Relaxed structures: SrSnO3/PbZrO3 on SrSnO3(001)

Each layer is strained to the substrate's lattice, and an alloy is one ordered cell. In a superlattice, the layers' middles were held while the interfaces relaxed.

Bulk PbZrO3, strained in its (001) plane, started from a⁻a⁻c⁻ tilts (PbZrO3), relaxed in r2SCAN:
{"group": "C2/c", "cell": {"a": 10.18, "b": 5.723, "c": 5.723, "beta": 123.79}, "sites": [["O", "4e", 0, 0.2933, 0.25], ["O", "8f", 0.2344, 0.0552, 0.1796], ["Pb", "4e", 0, 0.2625, 0.75], ["Zr", "4d", 0.25, 0.25, 0.5]]}
